Relaxed surfaces of Mo3S3Br (R-3)

Miller indices refer to the conventional cell with roughly a = 9.6 Å, c = 10.4 Å. A slab's termination, or an adsorbate's site, needn't be the most stable one. Unless it was free, the lattice is the bulk crystal's, which may come from another functional.

A (10-11) slab (4 Br, 12 Mo and 12 S atoms), relaxed in RPBE:
28
Lattice="6.6597 0 0 -0.4967 6.6412 0 0 0 26.0577" pbc="T T F"
S 3.92 2.154 7.174
Br 0.639 0.821 7.595
Mo 1.871 3.117 7.946
S 3.056 5.203 8.223
S -0.155 4.068 8.851
Mo 2.884 0.948 9.07
Mo 4.092 3.269 9.332
Mo 0.572 1.986 10.028
Mo 1.833 4.328 10.279
S 4.841 1.217 10.5
S 1.62 0.042 11.065
Mo 2.833 2.074 11.533
Br 4.056 4.446 11.732
S 0.727 3.172 12.15
S 3.45 1.329 13.908
Br 0.121 0.055 14.325
Mo 1.344 2.427 14.525
S 2.556 4.458 14.993
S 5.995 3.284 15.558
Mo 2.343 0.172 15.779
Mo 3.605 2.514 16.029
Mo 0.085 1.231 16.726
Mo 1.292 3.553 16.987
S 4.331 0.433 17.207
S 0.624 5.938 17.835
Mo 2.306 1.383 18.111
Br 3.537 3.68 18.462
S 0.257 2.347 18.884

A (10-11) slab with H added as an adsorbate (4 Br, 1 H, 12 Mo and 12 S atoms), relaxed in RPBE with the first 18 atoms held:
29
Lattice="6.6597 0 0 -0.4967 6.6412 0 0 0 26.0577" pbc="T T F"
S 3.92 2.154 5.924
Br 0.639 0.821 6.345
Mo 1.871 3.117 6.696
S 3.056 5.203 6.973
S -0.155 4.068 7.601
Mo 2.884 0.948 7.82
Mo 4.092 3.269 8.082
Mo 0.572 1.986 8.778
Mo 1.833 4.328 9.029
S 4.841 1.217 9.25
S 1.62 0.042 9.815
Mo 2.833 2.074 10.283
Br 4.056 4.446 10.482
S 0.727 3.172 10.9
S 3.45 1.329 12.658
Br 0.121 0.055 13.075
Mo 1.344 2.427 13.275
S 2.556 4.458 13.743
S 6.006 3.363 14.314
Mo 2.352 0.163 14.499
Mo 3.624 2.513 14.763
Mo 0.093 1.266 15.416
Mo 1.335 3.61 15.685
S 4.352 0.393 15.892
S 0.629 5.963 16.554
Mo 2.348 1.409 16.8
Br 3.551 3.706 17.195
H 0.176 3.588 17.638
S 0.214 2.193 17.707

A (10-11) slab with H added as an adsorbate (4 Br, 1 H, 12 Mo and 12 S atoms), relaxed in RPBE with the first 18 atoms held:
29
Lattice="6.6597 0 0 -0.4967 6.6412 0 0 0 26.0577" pbc="T T F"
S 3.92 2.154 5.924
Br 0.639 0.821 6.345
Mo 1.871 3.117 6.696
S 3.056 5.203 6.973
S -0.155 4.068 7.601
Mo 2.884 0.948 7.82
Mo 4.092 3.269 8.082
Mo 0.572 1.986 8.778
Mo 1.833 4.328 9.029
S 4.841 1.217 9.25
S 1.62 0.042 9.815
Mo 2.833 2.074 10.283
Br 4.056 4.446 10.482
S 0.727 3.172 10.9
S 3.45 1.329 12.658
Br 0.121 0.055 13.075
Mo 1.344 2.427 13.275
S 2.556 4.458 13.743
S 5.987 3.343 14.294
Mo 2.35 0.168 14.518
Mo 3.602 2.521 14.771
Mo 0.071 1.294 15.456
Mo 1.309 3.579 15.712
S 4.327 0.423 15.941
S 0.486 5.912 16.467
Mo 2.313 1.449 16.821
Br 3.526 3.723 17.206
S 0.25 2.416 17.611
H 1.117 6.218 17.71

A (10-11) slab with OH added as an adsorbate (4 Br, 1 H, 12 Mo, 1 O and 12 S atoms), relaxed in RPBE with the first 18 atoms held:
30
Lattice="6.6597 0 0 -0.4967 6.6412 0 0 0 26.0577" pbc="T T F"
S 3.92 2.154 5.924
Br 0.639 0.821 6.345
Mo 1.871 3.117 6.696
S 3.056 5.203 6.973
S -0.155 4.068 7.601
Mo 2.884 0.948 7.82
Mo 4.092 3.269 8.082
Mo 0.572 1.986 8.778
Mo 1.833 4.328 9.029
S 4.841 1.217 9.25
S 1.62 0.042 9.815
Mo 2.833 2.074 10.283
Br 4.056 4.446 10.482
S 0.727 3.172 10.9
S 3.45 1.329 12.658
Br 0.121 0.055 13.075
Mo 1.344 2.427 13.275
S 2.556 4.458 13.743
S 6.011 3.299 14.335
Mo 2.319 0.182 14.535
Mo 3.594 2.517 14.797
Mo 0.042 1.231 15.476
Mo 1.347 3.524 15.737
S 4.289 0.502 16.013
S 0.587 5.855 16.467
Mo 2.232 1.204 17.078
Br 3.544 3.639 17.274
S 0.263 2.461 17.594
O 2.422 0.525 18.91
H 2.521 1.199 19.605
